Relaxed point defects in LiCu4Mg9BeAl5Te20 (I-4)

Each is one defect in a periodic cell, named by the atoms that it adds and removes. Nearby atoms may have rearranged, and its site needn't be the most stable one. Unless it was free, the lattice is the bulk crystal's, which may come from another functional.

One Te vacancy (Al10Be2Cu8Li2Mg18Te39, charge +2), relaxed in r2SCAN+rVV10:
79
Lattice="0 0 12.428 13.8268 0 0 0 13.8268 0" pbc="T T T"
Mg 12.401 4.22 0.017
Mg 1.302 9.587 0.001
Cu 2.708 5.551 0.069
Cu 11.106 8.306 0.051
Te 10.169 3.459 1.427
Te 3.587 10.307 1.386
Te 4.712 6.246 1.492
Te 9.129 7.536 1.515
Te 7.493 11.791 1.525
Te 11.881 13.013 1.59
Te 6.311 2.01 1.672
Te 0.71 5.08 1.652
Te 13.025 8.884 1.671
Mg 10.942 1.359 3.041
Al 9.752 5.499 3.034
Al 4.043 8.266 2.99
Be 13.763 7.004 3.094
Mg 8.234 9.624 3.106
Al 6.919 13.749 3.134
Mg 5.557 4.229 3.156
Al 12.335 10.954 3.15
Al 1.142 3.483 3.63
Mg 2.957 11.7 3.623
Te 11.877 6.16 4.502
Te 1.913 7.693 4.485
Te 5.994 8.934 4.609
Te 8.908 0.531 4.717
Te 13.099 2.128 4.669
Te 7.767 4.947 4.66
Te 10.326 10.464 4.742
Te 0.498 11.636 4.725
Te 4.861 13.314 4.712
Te 3.424 3.341 4.776
Cu 12.484 4.209 6.088
Cu 1.396 9.639 6.106
Mg 2.738 5.657 6.234
Li 6.938 6.983 6.19
Mg 11.122 8.254 6.203
Mg 0.017 0.009 6.305
Cu 4.192 1.384 6.336
Mg 8.254 2.737 6.252
Mg 5.637 11.135 6.279
Cu 9.663 12.442 6.259
Te 3.364 10.348 7.644
Te 10.507 3.487 7.669
Te 0.546 4.886 7.718
Te 13.319 8.942 7.727
Te 2.232 0.621 7.779
Te 4.963 6.092 7.772
Te 8.915 7.778 7.798
Te 11.604 13.224 7.766
Te 6.143 1.935 7.906
Te 7.752 11.887 7.886
Al 2.889 12.374 9.233
Al 10.942 1.446 9.266
Mg 1.306 2.743 9.306
Al 5.454 4.075 9.345
Mg 9.632 5.565 9.32
Al 13.805 6.908 9.303
Mg 4.176 8.261 9.326
Mg 12.501 11.082 9.313
Be 6.958 13.781 9.272
Al 8.371 9.783 9.386
Te 8.823 0.769 10.738
Te 5.058 12.925 10.672
Te 0.91 11.821 10.847
Te 12.963 2.017 10.875
Te 7.49 4.656 10.889
Te 11.783 6.395 10.886
Te 2.016 7.423 10.878
Te 6.317 9.105 10.882
Te 3.4 3.567 10.961
Te 10.406 10.278 10.963
Mg 4.889 1.502 11.888
Li 13.786 13.78 12.332
Cu 8.139 2.649 12.382
Mg 6.938 6.896 12.406
Cu 5.616 11.067 12.379
Mg 9.669 12.51 12.395

One Te vacancy (Al10Be2Cu8Li2Mg18Te39, charge -2), loosely relaxed in r2SCAN+rVV10:
79
Lattice="0 0 12.428 13.8268 0 0 0 13.8268 0" pbc="T T T"
Mg 12.747 4.261 0.094
Cu 11.012 8.23 0.097
Mg 6.262 6.494 0.453
Te 10.398 3.449 1.418
Cu 3.804 6.134 1.388
Te 8.926 7.392 1.42
Te 3.452 10.618 1.428
Te 6.451 1.947 1.497
Te 7.44 11.725 1.516
Te 2.006 0.97 1.575
Te 11.836 12.961 1.571
Te 1.119 5.157 1.728
Te 13.001 8.829 1.679
Mg 5.424 4.379 2.571
Al 3.792 8.19 2.583
Al 9.739 5.468 3.005
Mg 11.118 1.354 3.116
Mg 8.175 9.51 3.073
Mg 2.691 12.602 3.138
Al 6.93 13.769 3.082
Al 1.514 2.985 3.194
Be 0.021 6.936 3.165
Al 12.364 10.929 3.168
Te 5.862 8.785 4.399
Te 7.662 4.847 4.463
Te 11.859 6.137 4.495
Te 1.866 7.767 4.563
Te 8.958 0.496 4.683
Te 13.257 2.278 4.68
Te 3.624 3.422 4.676
Te 10.297 10.414 4.727
Te 0.568 11.626 4.7
Te 4.913 13.264 4.698
Mg 8.229 2.738 6.148
Mg 2.742 5.632 6.123
Li 6.862 6.9 6.066
Mg 5.567 10.95 6.102
Mg 13.815 0.038 6.212
Cu 4.259 1.423 6.227
Cu 12.45 4.248 6.174
Mg 11.09 8.208 6.218
Cu 1.332 9.653 6.212
Cu 9.566 12.375 6.297
Te 2.251 0.634 7.688
Te 10.448 3.494 7.664
Te 0.58 4.917 7.738
Te 3.363 10.326 7.685
Te 11.579 13.223 7.72
Te 4.935 6.048 7.792
Te 8.843 7.726 7.792
Te 13.25 8.927 7.793
Te 6.191 1.918 7.873
Te 7.615 11.785 7.908
Al 10.967 1.454 9.25
Al 2.889 12.404 9.217
Mg 1.455 2.773 9.309
Mg 12.415 11.087 9.316
Be 6.916 13.796 9.273
Al 5.516 4.011 9.38
Mg 9.632 5.567 9.383
Al 0.082 6.925 9.386
Mg 4.143 8.22 9.381
Al 8.215 9.675 9.465
Te 8.862 0.746 10.707
Te 4.997 13.05 10.704
Te 13.018 2.034 10.812
Te 0.83 11.856 10.774
Te 7.503 4.727 10.946
Te 11.84 6.346 10.924
Te 3.5 3.619 10.972
Te 2.074 7.391 11.026
Te 10.322 10.219 10.966
Te 6.235 8.946 11.07
Cu 8.358 2.717 12.335
Cu 5.493 11.084 12.321
Li 0.029 0.02 12.417
Mg 4.248 1.363 12.359
Mg 1.323 9.653 12.423
Mg 9.603 12.472 12.409

One Te vacancy (Al10Be2Cu8Li2Mg18Te39, charge +1, atomic moments summing to 0.4 μB), loosely relaxed in r2SCAN+rVV10:
79
Lattice="0 0 12.428 13.8268 0 0 0 13.8268 0" pbc="T T T"
Li 0.021 0.001 0
Cu 11.101 8.297 0.043
Mg 1.311 9.595 0.001
Mg 12.419 4.247 0.055
Cu 2.688 5.548 0.09
Te 10.141 3.461 1.409
Te 3.582 10.322 1.404
Te 4.723 6.217 1.496
Te 9.119 7.534 1.51
Te 7.486 11.791 1.522
Te 11.844 13.017 1.574
Te 6.296 2.013 1.709
Te 0.697 5.067 1.659
Te 13.018 8.907 1.655
Al 9.737 5.489 3.028
Be 13.783 6.994 3.014
Al 4.047 8.252 2.959
Mg 10.899 1.366 3.057
Mg 8.226 9.624 3.101
Al 12.322 10.968 3.136
Al 6.874 13.732 3.147
Mg 5.494 4.208 3.232
Mg 2.979 11.457 3.81
Al 0.872 4.083 4.143
Te 13.166 1.984 4.478
Te 11.885 6.153 4.469
Te 1.928 7.696 4.462
Te 5.986 8.94 4.607
Te 8.87 0.509 4.726
Te 3.388 3.263 4.718
Te 7.767 4.937 4.666
Te 10.319 10.451 4.738
Te 0.454 11.663 4.733
Te 4.815 13.286 4.715
Cu 12.711 4.124 5.892
Mg 2.764 5.553 6.148
Cu 1.425 9.667 6.056
Li 6.945 6.98 6.182
Mg 11.143 8.242 6.195
Mg 13.8 0.065 6.304
Cu 4.195 1.407 6.332
Mg 8.288 2.735 6.268
Mg 5.653 11.151 6.283
Cu 9.67 12.432 6.264
Te 10.609 3.468 7.601
Te 3.366 10.37 7.645
Te 0.578 4.875 7.737
Te 4.947 6.102 7.746
Te 13.349 8.934 7.713
Te 2.219 0.636 7.774
Te 8.928 7.762 7.79
Te 11.599 13.205 7.796
Te 6.154 1.933 7.908
Te 7.758 11.876 7.897
Al 2.872 12.404 9.236
Al 10.953 1.457 9.264
Mg 1.308 2.736 9.344
Al 5.44 4.09 9.321
Mg 9.664 5.51 9.266
Al 13.805 6.895 9.306
Mg 4.158 8.255 9.311
Mg 12.516 11.062 9.32
Be 6.949 13.776 9.275
Al 8.366 9.761 9.385
Te 8.815 0.776 10.735
Te 5.046 12.941 10.681
Te 12.949 2.017 10.904
Te 7.499 4.654 10.854
Te 11.765 6.385 10.87
Te 2.017 7.426 10.879
Te 6.305 9.098 10.878
Te 0.9 11.847 10.868
Te 3.424 3.572 10.968
Te 10.398 10.27 10.957
Mg 5.083 1.586 11.793
Cu 8.081 2.646 12.384
Mg 6.932 6.879 12.398
Cu 5.607 11.069 12.377
Mg 9.656 12.507 12.38

One Te vacancy (Al10Be2Cu8Li2Mg18Te39, charge -1, atomic moments summing to 0.4 μB), loosely relaxed in r2SCAN+rVV10:
79
Lattice="0 0 12.428 13.8268 0 0 0 13.8268 0" pbc="T T T"
Mg 12.718 4.253 0.062
Cu 11.001 8.245 0.085
Mg 6.288 6.636 0.36
Cu 3.746 6.102 1.335
Te 10.386 3.455 1.414
Te 8.914 7.419 1.419
Te 3.48 10.438 1.43
Te 6.426 2.003 1.494
Te 7.425 11.771 1.513
Te 2.016 0.907 1.581
Te 11.83 12.956 1.572
Te 1.099 5.116 1.717
Te 12.986 8.821 1.676
Mg 5.433 4.383 2.687
Al 3.898 8.121 2.714
Al 9.745 5.483 2.987
Mg 11.111 1.353 3.108
Be 0.017 6.922 3.134
Mg 8.198 9.559 3.058
Mg 2.72 12.504 3.109
Al 6.917 13.813 3.087
Al 1.508 2.932 3.188
Al 12.362 10.928 3.168
Te 5.912 8.773 4.436
Te 7.665 4.872 4.463
Te 11.864 6.137 4.483
Te 1.899 7.725 4.531
Te 8.95 0.513 4.682
Te 13.252 2.272 4.675
Te 3.605 3.411 4.681
Te 10.3 10.422 4.735
Te 0.579 11.616 4.687
Te 4.899 13.265 4.685
Li 6.888 6.879 6.112
Mg 5.572 10.982 6.118
Mg 0.003 0.034 6.208
Cu 4.256 1.409 6.235
Mg 8.212 2.741 6.159
Cu 12.436 4.243 6.164
Mg 2.731 5.604 6.155
Mg 11.105 8.21 6.214
Cu 1.357 9.642 6.171
Cu 9.568 12.391 6.288
Te 2.25 0.655 7.709
Te 10.432 3.507 7.666
Te 0.56 4.901 7.743
Te 3.361 10.34 7.667
Te 11.584 13.224 7.709
Te 4.932 6.044 7.797
Te 8.865 7.726 7.798
Te 13.286 8.917 7.772
Te 6.175 1.923 7.891
Te 7.624 11.8 7.905
Al 10.957 1.454 9.235
Al 2.886 12.411 9.216
Mg 1.447 2.785 9.347
Mg 12.437 11.088 9.299
Be 6.912 13.796 9.285
Al 5.503 4.017 9.398
Mg 9.623 5.569 9.405
Al 0.076 6.916 9.382
Mg 4.136 8.236 9.356
Al 8.249 9.691 9.445
Te 8.853 0.761 10.706
Te 4.988 13.045 10.714
Te 13.002 2.025 10.811
Te 0.839 11.861 10.786
Te 11.835 6.361 10.924
Te 3.5 3.652 11.026
Te 7.475 4.745 10.979
Te 2.08 7.392 11.015
Te 6.235 8.991 11.026
Te 10.338 10.237 10.957
Cu 8.354 2.722 12.335
Cu 5.485 11.089 12.338
Li 0.016 0.021 12.42
Mg 4.235 1.356 12.358
Mg 1.282 9.639 12.401
Mg 9.603 12.484 12.4

One Te vacancy (Al10Be2Cu8Li2Mg18Te39, charge -3, atomic moments summing to 0.3 μB), loosely relaxed in r2SCAN+rVV10:
79
Lattice="0 0 12.428 13.8268 0 0 0 13.8268 0" pbc="T T T"
Mg 1.355 9.622 0.008
Mg 12.755 4.278 0.1
Cu 11.002 8.221 0.109
Mg 6.132 6.516 0.391
Te 10.392 3.461 1.403
Cu 3.792 6.075 1.418
Te 8.897 7.387 1.408
Te 6.44 1.979 1.517
Te 3.477 10.564 1.46
Te 7.442 11.724 1.512
Te 2.019 0.973 1.572
Te 11.842 12.96 1.566
Te 1.138 5.169 1.735
Te 13.009 8.825 1.678
Mg 5.355 4.421 2.619
Al 3.829 8.086 2.616
Al 9.724 5.482 2.992
Mg 11.126 1.371 3.088
Mg 8.17 9.5 3.068
Mg 2.705 12.586 3.114
Al 6.931 13.777 3.064
Al 1.527 2.993 3.193
Be 0.032 6.942 3.177
Al 12.377 10.926 3.163
Te 5.882 8.791 4.433
Te 7.656 4.851 4.463
Te 11.851 6.134 4.484
Te 8.969 0.523 4.647
Te 1.845 7.778 4.605
Te 13.259 2.276 4.666
Te 3.596 3.398 4.734
Te 10.301 10.421 4.71
Te 0.581 11.631 4.695
Te 4.913 13.266 4.688
Mg 8.231 2.743 6.138
Mg 2.726 5.637 6.136
Li 6.887 6.898 6.082
Mg 5.572 10.964 6.111
Mg 13.819 0.039 6.203
Cu 4.245 1.399 6.247
Cu 12.447 4.244 6.164
Mg 11.08 8.207 6.204
Cu 1.32 9.669 6.24
Cu 9.591 12.41 6.251
Te 2.247 0.608 7.702
Te 10.449 3.489 7.66
Te 0.557 4.923 7.745
Te 3.373 10.31 7.706
Te 11.591 13.218 7.722
Te 4.934 6.059 7.789
Te 8.856 7.743 7.789
Te 13.22 8.948 7.79
Te 7.635 11.856 7.843
Te 6.191 1.924 7.864
Al 10.968 1.451 9.248
Al 2.902 12.389 9.236
Mg 1.45 2.77 9.295
Mg 12.429 11.094 9.342
Be 6.926 13.803 9.25
Al 5.519 4.02 9.369
Mg 9.622 5.575 9.366
Al 0.061 6.95 9.387
Mg 4.162 8.207 9.43
Al 8.202 9.735 9.451
Te 8.864 0.745 10.709
Te 5.021 13.041 10.706
Te 13.016 2.038 10.814
Te 0.85 11.842 10.802
Te 3.497 3.601 10.946
Te 7.504 4.729 10.931
Te 11.819 6.343 10.919
Te 2.064 7.361 11.02
Te 10.347 10.22 10.968
Te 6.263 8.917 11.083
Cu 8.34 2.718 12.331
Cu 5.491 11.055 12.318
Li 0.038 0.023 12.416
Mg 4.264 1.367 12.353
Mg 9.609 12.458 12.401

One Li vacancy (Al10Be2Cu8LiMg18Te40, charge -1), relaxed in r2SCAN+rVV10:
79
Lattice="0 0 12.428 13.8268 0 0 0 13.8268 0" pbc="T T T"
Mg 4.116 1.305 0.018
Mg 9.711 12.516 0.02
Cu 2.683 5.53 0.057
Cu 11.143 8.298 0.057
Te 1.827 0.858 1.484
Te 6.35 2.013 1.512
Te 10.276 3.421 1.465
Te 4.682 6.306 1.52
Te 9.145 7.518 1.519
Te 3.551 10.402 1.465
Te 7.476 11.81 1.513
Te 12 12.968 1.484
Te 0.755 4.976 1.685
Te 13.073 8.849 1.685
Mg 11.151 1.265 3.048
Al 9.808 5.469 3.036
Al 4.021 8.354 3.037
Mg 2.679 12.56 3.048
Al 6.914 -0.001 3.1
Al 1.442 2.832 3.131
Mg 5.571 4.171 3.092
Be 0.002 6.912 3.089
Mg 8.26 9.653 3.093
Al 12.387 10.993 3.129
Te 11.903 6.151 4.527
Te 1.924 7.672 4.527
Te 7.784 4.917 4.624
Te 6.045 8.909 4.624
Te 8.961 0.537 4.654
Te 13.216 2.222 4.683
Te 3.475 3.344 4.737
Te 10.355 10.483 4.738
Te 0.612 11.603 4.68
Te 4.867 13.29 4.655
Cu 1.37 9.614 6.149
Mg 8.267 2.7 6.231
Cu 12.453 4.211 6.15
Mg 2.701 5.559 6.195
Li 6.914 6.912 6.211
Mg 11.127 8.265 6.194
Mg 5.561 11.126 6.233
Mg 0.001 13.825 6.212
Cu 4.211 1.374 6.276
Cu 9.613 12.453 6.273
Te 2.222 0.61 7.742
Te 10.484 3.472 7.686
Te 3.342 10.352 7.686
Te 11.603 13.214 7.74
Te 0.537 4.864 7.771
Te 4.919 6.043 7.8
Te 8.909 7.781 7.8
Te 13.289 8.96 7.772
Te 6.154 1.922 7.899
Te 7.674 11.903 7.899
Be 6.916 -0.001 9.336
Al 10.994 1.439 9.293
Mg 9.657 5.567 9.332
Al 0.001 6.912 9.325
Mg 4.173 8.257 9.331
Al 2.834 12.384 9.294
Mg 1.267 2.675 9.376
Al 5.472 4.019 9.388
Al 8.356 9.805 9.388
Mg 12.563 11.151 9.374
Te 8.851 0.753 10.741
Te 4.977 13.07 10.739
Te 12.969 1.826 10.939
Te 7.521 4.678 10.903
Te 11.813 6.349 10.914
Te 2.016 7.475 10.912
Te 6.308 9.142 10.906
Te 0.859 11.999 10.94
Te 3.423 3.551 10.96
Te 10.407 10.274 10.957
Cu 8.296 2.682 12.369
Mg 12.521 4.114 12.405
Mg 6.915 6.91 12.425
Mg 1.308 9.71 12.404
Cu 5.529 11.142 12.368

One Cu vacancy (Al10Be2Cu7Li2Mg18Te40, charge -1), relaxed in r2SCAN+rVV10:
79
Lattice="0 0 12.428 13.8268 0 0 0 13.8268 0" pbc="T T T"
Mg 12.501 4.2 0.02
Mg 9.568 12.468 0.029
Cu 2.713 5.542 0.057
Cu 11.113 8.309 0.064
Mg 1.383 9.646 0.07
Te 3.628 10.371 1.448
Te 6.374 2.018 1.538
Te 10.267 3.441 1.462
Te 4.696 6.309 1.526
Te 9.118 7.54 1.518
Te 7.349 11.81 1.488
Te 2.016 0.85 1.583
Te 11.835 12.956 1.571
Te 0.776 4.985 1.686
Te 13.062 8.841 1.685
Al 9.784 5.501 3.029
Al 4.009 8.367 3.037
Mg 11.097 1.335 3.107
Mg 5.576 4.182 3.08
Be 0.003 6.916 3.107
Mg 8.218 9.715 3.055
Mg 2.77 12.425 3.086
Al 6.945 13.792 3.093
Al 1.447 2.87 3.158
Al 12.4 10.946 3.169
Te 11.895 6.148 4.518
Te 1.92 7.669 4.535
Te 7.778 4.928 4.624
Te 6.046 8.896 4.627
Te 8.952 0.545 4.692
Te 13.224 2.225 4.682
Te 3.484 3.363 4.745
Te 10.341 10.467 4.731
Te 0.619 11.604 4.682
Te 4.899 13.291 4.682
Cu 12.446 4.216 6.149
Mg 8.245 2.721 6.23
Mg 2.717 5.582 6.203
Li 6.91 6.918 6.213
Mg 11.108 8.25 6.189
Cu 1.387 9.617 6.154
Mg 5.585 11.109 6.229
Mg 0.004 13.824 6.209
Cu 4.219 1.381 6.27
Cu 9.614 12.436 6.272
Te 2.223 0.615 7.726
Te 10.476 3.473 7.683
Te 13.286 8.942 7.744
Te 3.36 10.348 7.681
Te 11.609 13.208 7.738
Te 0.537 4.889 7.753
Te 4.922 6.059 7.811
Te 8.906 7.774 7.795
Te 6.15 1.937 7.893
Te 7.686 11.891 7.895
Al 10.938 1.416 9.265
Mg 1.355 2.727 9.318
Mg 9.644 5.575 9.331
Al 0.013 6.925 9.331
Mg 12.499 11.096 9.336
Al 2.931 12.419 9.262
Be 6.874 13.819 9.317
Al 5.487 4.033 9.383
Mg 4.247 8.286 9.368
Al 8.307 9.772 9.406
Te 8.836 0.751 10.736
Te 5.014 13.007 10.728
Te 12.964 1.984 10.845
Te 0.894 11.832 10.838
Te 7.523 4.69 10.911
Te 11.805 6.383 10.904
Te 2.038 7.468 10.899
Te 3.449 3.547 10.974
Te 6.302 9.226 10.954
Te 10.386 10.279 10.958
Mg 4.235 1.273 12.36
Cu 8.287 2.684 12.364
Mg 6.892 6.964 12.374
Li 0.019 13.814 12.426

One Mg vacancy (Al10Be2Cu8Li2Mg17Te40, charge -2), relaxed in r2SCAN+rVV10:
79
Lattice="0 0 12.428 13.8268 0 0 0 13.8268 0" pbc="T T T"
Mg 12.507 4.173 0.01
Cu 2.687 5.505 0.049
Mg 6.913 6.911 -0.001
Cu 11.137 8.319 0.048
Mg 1.321 9.649 0.009
Te 6.374 2.023 1.523
Te 10.299 3.397 1.5
Te 4.68 6.3 1.518
Te 9.147 7.521 1.517
Te 3.528 10.424 1.497
Te 7.453 11.799 1.523
Te 1.99 0.864 1.608
Te 11.842 12.962 1.607
Te 0.763 4.974 1.695
Te 13.064 8.851 1.693
Al 9.815 5.468 3.038
Al 4.015 8.354 3.038
Mg 5.554 4.167 3.111
Be 0.003 6.912 3.088
Mg 8.28 9.656 3.11
Al 6.912 13.824 3.122
Mg 11.227 1.344 3.228
Al 1.343 2.853 3.236
Al 12.485 10.97 3.233
Mg 2.605 12.479 3.225
Te 11.912 6.122 4.526
Te 1.918 7.702 4.527
Te 7.783 4.916 4.621
Te 6.047 8.91 4.619
Te 8.949 0.525 4.683
Te 4.877 13.3 4.688
Te 13.332 2.042 4.834
Te 3.474 3.344 4.75
Te 10.356 10.481 4.752
Te 0.499 11.781 4.827
Cu 12.479 4.111 6.07
Cu 1.346 9.715 6.073
Mg 8.255 2.693 6.245
Mg 2.697 5.57 6.18
Li 6.915 6.913 6.212
Mg 11.132 8.252 6.179
Mg 5.572 11.13 6.246
Cu 4.111 1.348 6.356
Cu 9.712 12.481 6.353
Te 2.044 0.495 7.595
Te 11.782 13.33 7.593
Te 10.481 3.469 7.672
Te 0.526 4.876 7.738
Te 13.301 8.948 7.738
Te 3.345 10.353 7.674
Te 4.919 6.044 7.804
Te 8.91 7.779 7.805
Te 6.124 1.916 7.9
Te 7.703 11.909 7.899
Al 10.972 1.341 9.191
Mg 1.348 2.602 9.199
Mg 12.482 11.224 9.198
Al 2.857 12.483 9.191
Be 6.916 -0.001 9.337
Mg 9.659 5.548 9.314
Al 0.001 6.912 9.303
Mg 4.17 8.274 9.315
Al 5.472 4.013 9.388
Al 8.357 9.811 9.387
Te 8.853 0.76 10.733
Te 4.977 13.062 10.731
Te 12.963 1.986 10.818
Te 0.866 11.837 10.818
Te 3.4 3.527 10.928
Te 7.526 4.679 10.908
Te 11.803 6.372 10.902
Te 2.025 7.451 10.902
Te 6.304 9.145 10.909
Te 10.428 10.298 10.926
Mg 4.177 1.319 12.415
Cu 8.32 2.687 12.378
Cu 5.506 11.137 12.377
Mg 9.654 12.504 12.417
Li 0.004 13.825 12.426

One Mg vacancy (Al10Be2Cu8Li2Mg17Te40, charge -1, atomic moments summing to 0.7 μB), relaxed in r2SCAN+rVV10:
79
Lattice="0 0 12.428 13.8268 0 0 0 13.8268 0" pbc="T T T"
Mg 12.505 4.174 0.013
Cu 2.686 5.503 0.049
Mg 6.912 6.907 -0.001
Mg 1.324 9.645 0.009
Cu 11.142 8.32 0.054
Te 6.378 2.024 1.52
Te 10.297 3.395 1.494
Te 4.673 6.302 1.518
Te 9.15 7.518 1.513
Te 3.531 10.429 1.492
Te 7.454 11.8 1.517
Te 1.985 0.871 1.601
Te 11.841 12.974 1.607
Te 0.763 4.978 1.697
Te 13.065 8.861 1.7
Al 9.805 5.464 3.032
Al 4.021 8.363 3.035
Al 6.928 0.002 3.11
Mg 5.554 4.17 3.105
Be 13.821 6.915 3.088
Mg 8.274 9.651 3.101
Mg 11.222 1.356 3.223
Al 1.346 2.857 3.226
Al 12.471 10.988 3.224
Mg 2.634 12.498 3.202
Te 11.911 6.104 4.519
Te 1.91 7.714 4.52
Te 7.777 4.917 4.62
Te 6.05 8.909 4.62
Te 8.959 0.529 4.69
Te 4.896 13.3 4.681
Te 13.342 2.031 4.841
Te 3.464 3.357 4.75
Te 10.365 10.47 4.752
Te 0.535 11.764 4.82
Cu 12.469 4.102 6.08
Cu 1.351 9.705 6.091
Mg 8.236 2.698 6.24
Mg 2.697 5.586 6.187
Li 6.916 6.913 6.212
Mg 11.129 8.232 6.182
Mg 5.596 11.129 6.244
Cu 4.111 1.348 6.33
Cu 9.722 12.473 6.338
Te 2.062 0.508 7.608
Te 11.792 13.327 7.599
Te 10.469 3.468 7.674
Te 0.522 4.872 7.734
Te 13.297 8.942 7.74
Te 3.361 10.356 7.674
Te 4.92 6.045 7.802
Te 8.908 7.781 7.805
Te 6.1 1.906 7.904
Te 7.728 11.914 7.909
Al 10.962 1.349 9.198
Mg 1.319 2.621 9.218
Mg 12.483 11.21 9.21
Al 2.853 12.46 9.206
Mg 9.651 5.557 9.321
Al 13.824 6.909 9.31
Mg 4.174 8.267 9.323
Be 6.913 13.822 9.335
Al 5.456 4.019 9.391
Al 8.364 9.806 9.397
Te 8.847 0.764 10.73
Te 4.975 13.059 10.729
Te 12.95 1.978 10.824
Te 0.863 11.835 10.821
Te 3.388 3.523 10.93
Te 7.518 4.67 10.904
Te 11.802 6.372 10.908
Te 2.023 7.446 10.902
Te 6.306 9.145 10.911
Te 10.434 10.296 10.935
Mg 4.178 1.32 12.415
Cu 8.321 2.689 12.376
Cu 5.505 11.137 12.373
Mg 9.652 12.506 12.413
Li 0.003 13.823 12.425

One Al vacancy (Al9Be2Cu8Li2Mg18Te40, charge -3), relaxed in r2SCAN+rVV10:
79
Lattice="0 0 12.428 13.8268 0 0 0 13.8268 0" pbc="T T T"
Li 0.117 0.002 0.035
Mg 6.897 6.89 0.047
Cu 11.145 8.295 0.048
Mg 1.339 9.622 0.026
Mg 9.65 12.507 0.021
Mg 4.072 1.245 0.06
Mg 12.616 4.263 0.119
Cu 2.592 5.535 0.092
Te 6.352 2.014 1.508
Te 10.294 3.43 1.457
Te 4.676 6.252 1.53
Te 9.152 7.521 1.523
Te 3.558 10.371 1.494
Te 7.444 11.799 1.531
Te 1.956 0.943 1.625
Te 11.84 13.023 1.597
Te 13.053 8.884 1.692
Te 0.782 4.973 1.78
Al 9.828 5.459 3.045
Be 0.034 6.875 3.01
Al 4.023 8.294 3.039
Mg 2.683 12.609 2.997
Al 6.877 0.016 3.111
Mg 8.267 9.646 3.099
Mg 11.195 1.416 3.247
Mg 5.469 4.099 3.205
Al 12.426 11.004 3.157
Te 11.914 6.132 4.519
Te 1.94 7.659 4.537
Te 13.335 2.271 4.593
Te 7.785 4.914 4.601
Te 6.063 8.88 4.625
Te 8.922 0.544 4.67
Te 3.421 3.258 4.691
Te 10.36 10.496 4.743
Te 0.624 11.635 4.696
Te 4.867 13.286 4.688
Mg 13.763 0.136 6.121
Cu 12.44 4.096 6.105
Mg 2.771 5.423 6.09
Mg 11.115 8.226 6.144
Cu 1.386 9.617 6.118
Mg 8.222 2.713 6.233
Li 6.9 6.87 6.218
Mg 5.577 11.117 6.198
Cu 4.255 1.465 6.276
Cu 9.611 12.469 6.282
Te 2.221 0.608 7.711
Te 10.454 3.469 7.688
Te 0.538 4.879 7.713
Te 13.282 8.93 7.717
Te 3.36 10.356 7.669
Te 11.61 13.222 7.749
Te 4.907 6.037 7.819
Te 8.905 7.777 7.791
Te 6.167 1.913 7.947
Te 7.672 11.896 7.904
Al 2.869 12.421 9.239
Al 10.967 1.441 9.28
Mg 1.351 2.733 9.307
Mg 9.646 5.556 9.336
Al 0.013 6.889 9.292
Mg 4.168 8.251 9.315
Mg 12.49 11.084 9.288
Be 6.921 0.001 9.35
Al 5.455 4.019 9.414
Al 8.336 9.791 9.384
Te 4.983 13.054 10.735
Te 8.854 0.757 10.762
Te 0.855 11.811 10.818
Te 12.968 2.009 10.866
Te 7.521 4.686 10.919
Te 11.806 6.367 10.882
Te 2.024 7.462 10.878
Te 6.303 9.118 10.913
Te 3.431 3.546 10.996
Te 10.385 10.279 10.959
Cu 8.3 2.697 12.396
Cu 5.511 11.117 12.367

One Al vacancy (Al9Be2Cu8Li2Mg18Te40, charge -2, atomic moments summing to 0.7 μB), relaxed in r2SCAN+rVV10:
79
Lattice="0 0 12.428 13.8268 0 0 0 13.8268 0" pbc="T T T"
Mg 4.095 1.225 0.04
Mg 6.886 6.886 0.033
Mg 1.335 9.618 0.028
Mg 9.666 12.526 0.013
Li 0.193 0.053 0.09
Mg 12.615 4.28 0.106
Cu 2.587 5.527 0.103
Cu 11.132 8.311 0.053
Te 10.296 3.447 1.449
Te 6.372 1.992 1.49
Te 4.656 6.255 1.53
Te 9.135 7.522 1.517
Te 3.565 10.367 1.481
Te 7.462 11.791 1.518
Te 11.881 13.032 1.584
Te 2.047 1.011 1.733
Te 13.043 8.888 1.69
Te 0.771 4.975 1.804
Al 9.788 5.465 3.044
Be -0.001 6.891 3.013
Al 4.017 8.302 3.046
Mg 2.717 12.582 3.013
Al 6.924 0.005 3.103
Mg 5.448 4.069 3.125
Mg 8.266 9.644 3.102
Mg 11.245 1.439 3.197
Al 12.425 11.007 3.158
Te 11.878 6.142 4.521
Te 1.911 7.679 4.526
Te 8.98 0.551 4.65
Te 13.368 2.321 4.635
Te 7.727 4.892 4.586
Te 6.058 8.87 4.626
Te 3.413 3.232 4.743
Te 10.364 10.5 4.74
Te 0.633 11.64 4.687
Te 4.911 13.26 4.685
Mg 13.801 0.127 6.124
Cu 12.416 4.122 6.122
Mg 2.653 5.457 6.091
Cu 1.376 9.631 6.126
Mg 8.234 2.703 6.208
Li 6.89 6.86 6.221
Mg 11.108 8.242 6.159
Mg 5.59 11.092 6.219
Cu 4.234 1.407 6.273
Cu 9.628 12.477 6.279
Te 2.223 0.592 7.742
Te 10.445 3.466 7.688
Te 0.498 4.881 7.748
Te 13.278 8.947 7.728
Te 3.356 10.342 7.67
Te 11.631 13.232 7.737
Te 4.861 5.992 7.767
Te 8.895 7.775 7.787
Te 6.157 1.911 7.917
Te 7.689 11.894 7.897
Al 10.978 1.435 9.277
Mg 1.339 2.729 9.325
Mg 9.644 5.565 9.333
Al 13.82 6.914 9.311
Mg 4.162 8.219 9.293
Mg 12.499 11.105 9.305
Al 2.875 12.388 9.256
Be 6.917 13.81 9.327
Al 5.435 4.012 9.401
Al 8.34 9.789 9.385
Te 8.85 0.763 10.738
Te 4.993 13.036 10.728
Te 12.967 2.006 10.886
Te 7.507 4.683 10.899
Te 11.792 6.381 10.891
Te 2.02 7.452 10.884
Te 6.29 9.104 10.89
Te 0.865 11.835 10.853
Te 3.426 3.533 11.003
Te 10.385 10.29 10.96
Cu 8.313 2.702 12.376
Cu 5.524 11.099 12.361
